Relaxed surfaces of Ta2Mo16Te24H3 (P-1)

Miller indices refer to the conventional cell with roughly a = 21.6 Å, b = 7.2 Å, c = 7.2 Å, alpha = 92.0°, beta = 91.9°, gamma = 93.0°. A slab's termination, or an adsorbate's site, needn't be the most stable one. Unless it was free, the lattice is the bulk crystal's, which may come from another functional.

A (001) slab (6 H, 32 Mo, 4 Ta and 48 Te atoms), relaxed in r2SCAN:
90
Lattice="7.167 0 0 1.1511 21.5874 0 0 0 27.6659" pbc="T T F"
Te 3.132 5.602 7.43
Te 3.86 19.857 7.446
Te 3.445 12.77 7.493
Te 1.617 2.138 8.084
Te 2.087 9.271 8.125
Te 2.4 16.439 8.172
Ta 3.823 0.596 8.3
Mo 4.331 7.815 8.433
Te 7.406 20.798 8.445
Te 6.656 6.386 8.452
Te 6.982 13.573 8.519
Mo 4.653 14.986 8.481
Te 5.318 2.796 9.199
Te 5.733 10.003 9.274
Te 6.055 17.186 9.305
Mo 2.073 6.932 9.626
Mo 2.758 21.346 9.594
Mo 2.397 14.108 9.68
Mo 4.4 5.446 9.864
Mo 4.723 12.639 9.93
Mo 5.112 19.817 9.93
H 3.463 0.092 10.239
H 3.882 7.293 10.246
H 4.204 14.487 10.3
Mo 2.945 1.972 10.499
Mo 3.348 9.153 10.559
Mo 3.668 16.346 10.6
Mo 5.328 0.467 10.775
Mo 5.713 7.676 10.794
Mo 6.033 14.865 10.848
Te 2.022 4.606 11.078
Te 2.355 11.795 11.145
Te 2.736 19.019 11.094
Te 0.673 0.996 11.92
Te 1.115 8.218 11.932
Te 1.438 15.425 11.982
Mo 3.449 6.794 12.076
Mo 3.771 13.986 12.132
Te 5.765 5.33 12.223
Ta 4.229 21.202 12.236
Te 6.082 12.53 12.299
Te 6.525 19.702 12.274
Te 4.306 2.02 12.896
Te 4.708 9.144 12.929
Te 5.013 16.35 12.979
Te 2.861 5.787 14.687
Te 3.166 12.993 14.737
Te 3.568 20.117 14.77
Ta 3.645 0.935 15.429
Te 1.349 2.435 15.392
Te 1.793 9.607 15.367
Te 2.109 16.808 15.443
Mo 4.104 8.151 15.534
Mo 4.425 15.344 15.59
Te 6.436 6.713 15.684
Te 6.759 13.919 15.734
Te 7.202 21.141 15.746
Te 5.52 10.342 16.521
Te 5.139 3.118 16.572
Te 5.853 17.531 16.588
Mo 1.842 7.272 16.818
Mo 1.395 0.083 16.891
Mo 2.161 14.462 16.871
Mo 4.207 5.792 17.066
Mo 4.526 12.985 17.107
Mo 4.929 20.165 17.167
H 3.261 0.458 17.426
H 3.671 7.651 17.366
H 3.993 14.844 17.42
Mo 2.763 2.32 17.736
Mo 3.151 9.499 17.735
Mo 3.475 16.691 17.802
Mo 5.477 8.029 17.986
Mo 5.801 15.206 18.04
Mo 5.116 0.791 18.072
Te 1.819 4.952 18.36
Te 2.141 12.134 18.392
Te 2.557 19.342 18.467
Te 0.892 8.564 19.147
Te 0.469 1.339 19.221
Mo 3.221 7.152 19.185
Mo 3.544 14.322 19.233
Te 1.218 15.752 19.214
Ta 4.052 21.542 19.366
Te 5.474 5.698 19.493
Te 5.787 12.866 19.541
Te 6.258 20 19.582
Te 4.014 2.28 20.22
Te 4.429 9.367 20.172
Te 4.742 16.536 20.236

A (100) slab (3 H, 16 Mo, 2 Ta and 24 Te atoms), relaxed in r2SCAN with the first 23 atoms held:
45
Lattice="7.167 0 0 -0.2219 7.2168 0 0 0 34.7189" pbc="T T F"
Te 1.528 0.013 11.956
Mo 2.865 2.425 12.025
Te 4.254 4.778 12.248
Te 0.439 3.538 12.881
Te 3.795 1.814 14.634
Te 0.038 0.605 15.292
Mo 1.379 2.969 15.528
Te 2.709 5.356 15.658
Te 6.322 4.308 16.522
Mo 2.362 0.728 16.75
Mo 3.739 3.151 17.027
H 1.923 2.535 17.361
Mo 0.104 1.92 17.7
Mo 1.479 4.342 17.975
Te 4.686 0.764 18.193
Te 0.909 6.93 19.064
Mo 2.46 2.1 19.196
Te 3.801 4.473 19.43
Te 0.046 3.254 20.088
Te 3.446 1.495 21.815
Te 6.858 0.276 22.473
Mo 1.031 2.649 22.706
Te 2.361 5.036 22.839
Te 4.111 2.07 7.43
Te 0.382 0.868 8.037
Te 3.114 5.556 8.349
Mo 1.772 3.153 8.361
Te 6.706 4.56 9.255
Ta 2.702 0.835 9.556
Mo 4.196 3.363 9.862
H 2.328 2.787 10.169
Mo 0.453 2.189 10.489
Ta 1.923 4.728 10.757
Te 5.105 1 11.005
Te 5.959 3.977 23.695
Mo 2.005 0.402 23.936
Mo 3.38 2.829 24.214
H 1.557 2.211 24.521
Mo 6.898 1.617 24.868
Mo 1.106 4.004 25.15
Te 4.321 0.459 25.468
Mo 2.069 1.765 26.325
Te 0.544 6.597 26.267
Te 3.434 4.054 26.677
Te 6.968 2.889 27.314

A (010) slab (6 H, 32 Mo, 4 Ta and 48 Te atoms), relaxed in r2SCAN:
90
Lattice="7.2202 0 0 -0.7868 21.6037 0 0 0 27.5874" pbc="T T F"
Te 5.09 6.286 7.434
Te 4.801 13.491 7.438
Te 4.554 20.715 7.421
Te 0.844 19.469 8.041
Te 1.465 5.103 8.063
Te 1.171 12.29 8.089
Mo 3.038 0.16 8.425
Mo 2.816 7.398 8.421
Mo 2.522 14.589 8.429
Te 4.376 2.576 8.484
Te 4.122 9.788 8.476
Te 3.822 16.99 8.477
Te 0.797 1.553 9.271
Te 0.546 8.685 9.262
Te 0.258 15.885 9.269
Mo 3.789 5.157 9.595
Mo 3.504 12.37 9.61
Mo 3.141 19.526 9.578
Ta 5.54 0.301 9.924
Mo 5.154 7.557 9.878
Mo 4.861 14.762 9.88
H 3.334 6.948 10.232
H 3.043 14.157 10.246
H 2.782 21.347 10.257
Mo 1.502 6.331 10.525
Mo 1.212 13.531 10.535
Ta 0.81 20.738 10.499
Mo 3.141 1.583 10.803
Mo 2.868 8.761 10.797
Mo 2.577 15.969 10.81
Te 6.105 5.219 11.063
Te 5.818 12.423 11.076
Te 5.503 19.5 11.056
Te 2.518 4.128 11.89
Te 2.243 11.33 11.901
Te 1.977 18.527 11.913
Mo 3.845 6.528 12.063
Mo 3.558 13.727 12.074
Mo 3.298 20.947 12.121
Te 5.448 1.742 12.285
Te 5.193 8.901 12.259
Te 4.907 16.091 12.271
Te 1.65 0.44 12.936
Te 1.424 7.68 12.904
Te 1.134 14.872 12.915
Te 4.859 5.951 14.672
Te 4.569 13.143 14.683
Te 4.343 20.384 14.651
Te 1.086 4.733 15.316
Te 0.8 11.923 15.329
Te 0.545 19.082 15.303
Mo 2.435 7.097 15.513
Mo 2.148 14.296 15.524
Mo 1.908 21.481 15.467
Te 4.016 2.296 15.674
Te 3.75 9.494 15.686
Te 3.475 16.696 15.698
Te 0.49 1.324 16.531
Te 0.174 8.401 16.511
Te -0.113 15.605 16.525
Mo 3.416 4.855 16.777
Mo 3.125 12.063 16.79
Mo 2.852 19.241 16.784
Ta 5.183 0.086 17.089
Mo 4.781 7.293 17.053
Mo 4.491 14.493 17.063
H 2.95 6.667 17.342
H 2.424 21.08 17.33
H 2.659 13.875 17.355
Mo 1.132 6.062 17.707
Mo 0.839 13.267 17.709
Ta 0.453 20.523 17.663
Mo 2.852 1.298 18.009
Mo 2.489 8.453 17.977
Mo 2.204 15.667 17.992
Te 5.735 4.939 18.318
Te 5.447 12.139 18.325
Te 5.196 19.271 18.317
Te 2.171 3.834 19.11
Te 1.871 11.036 19.112
Te 1.617 18.248 19.103
Mo 3.471 6.235 19.158
Mo 3.177 13.426 19.166
Mo 2.955 20.664 19.163
Te 5.149 1.355 19.546
Te 4.822 8.534 19.499
Te 4.528 15.721 19.525
Te 1.192 7.333 20.149
Te 1.439 0.109 20.167
Te 0.903 14.538 20.154

A (101) slab (6 H, 32 Mo, 4 Ta and 48 Te atoms), relaxed in r2SCAN:
90
Lattice="7.167 0 0 0.9293 23.021 0 0 0 31.2957" pbc="T T F"
Te 1.789 11.815 7.523
Te 2.835 8.047 7.954
Mo 4.055 10.443 8.213
Te 5.362 12.83 8.346
Te 6.378 9.096 8.702
Te 1.384 4.994 9.61
Mo 1.788 9.999 9.63
Mo 3.096 12.348 9.82
H 3.614 10.502 10.09
Te 2.466 1.119 10.209
Ta 3.585 3.586 10.295
Mo 4.092 8.628 10.329
Te 5.081 5.954 10.462
Mo 5.443 11.048 10.484
Te 6.021 2.332 10.865
Te 0.851 12.062 11.345
Mo 1.375 3.203 11.787
Te 1.725 8.28 11.767
Te 1.964 21.146 11.934
Mo 2.708 5.595 11.954
Mo 3.162 10.645 11.977
Te 4.43 13.186 12.018
H 3.226 3.73 12.297
Te 3.005 17.449 12.427
Mo 3.723 1.862 12.579
Te 5.484 9.303 12.586
Mo 5.094 4.245 12.69
Mo 4.217 19.862 12.677
Te 5.623 22.201 12.772
Te 6.546 18.524 13.145
Te 0.439 5.103 13.614
Te 1.352 1.472 13.947
Mo 1.959 19.406 14.09
Te 4.078 6.39 14.205
Te 1.564 14.387 14.228
Ta 2.845 3.902 14.342
Mo 3.24 21.812 14.269
H 3.766 19.958 14.564
Te 5.134 2.483 14.848
Te 2.619 10.555 14.767
Mo 3.863 13.051 14.828
Mo 4.286 18.09 14.778
Mo 5.606 20.477 14.957
Te 5.29 15.421 15.085
Te 6.203 11.743 15.416
Te 1.006 21.359 15.88
Te 1.918 17.681 16.211
Mo 1.603 12.624 16.338
Te 1.146 7.598 16.448
Mo 2.923 15.012 16.518
Mo 3.346 20.051 16.467
Te 4.59 22.547 16.528
H 3.443 13.144 16.732
Ta 3.435 6.179 16.953
Mo 3.969 11.29 17.027
Te 2.201 3.691 17.091
Te 5.645 18.715 17.068
Mo 5.25 13.696 17.206
Te 4.928 8.608 17.349
Te 5.841 4.978 17.681
Te 0.663 14.578 18.151
Te 1.585 10.901 18.524
Mo 1.186 5.836 18.605
Mo 2.991 13.24 18.618
Te 0.795 0.777 18.709
Mo 2.556 8.219 18.716
Te 4.203 15.653 18.869
H 3.054 6.351 18.999
Mo 3.572 4.486 19.342
Te 2.779 19.916 19.278
Mo 4.047 22.456 19.319
Te 5.245 11.956 19.362
Te 4.555 1.801 19.529
Mo 4.904 6.878 19.509
Te 6.358 21.04 19.951
Te 7.425 7.748 20.43
Te 1.198 4.126 20.833
Mo 1.765 22.054 20.812
Mo 2.187 1.453 20.966
Ta 2.694 6.495 21
Te 3.813 8.962 21.086
H 3.595 22.6 21.206
Mo 4.113 20.754 21.476
Mo 4.492 0.082 21.666
Te 4.896 5.087 21.685
Te 7.068 0.984 22.593
Te 1.847 20.272 22.95
Mo 3.154 22.659 23.083
Te 3.445 2.034 23.342
Te 5.42 21.287 23.773
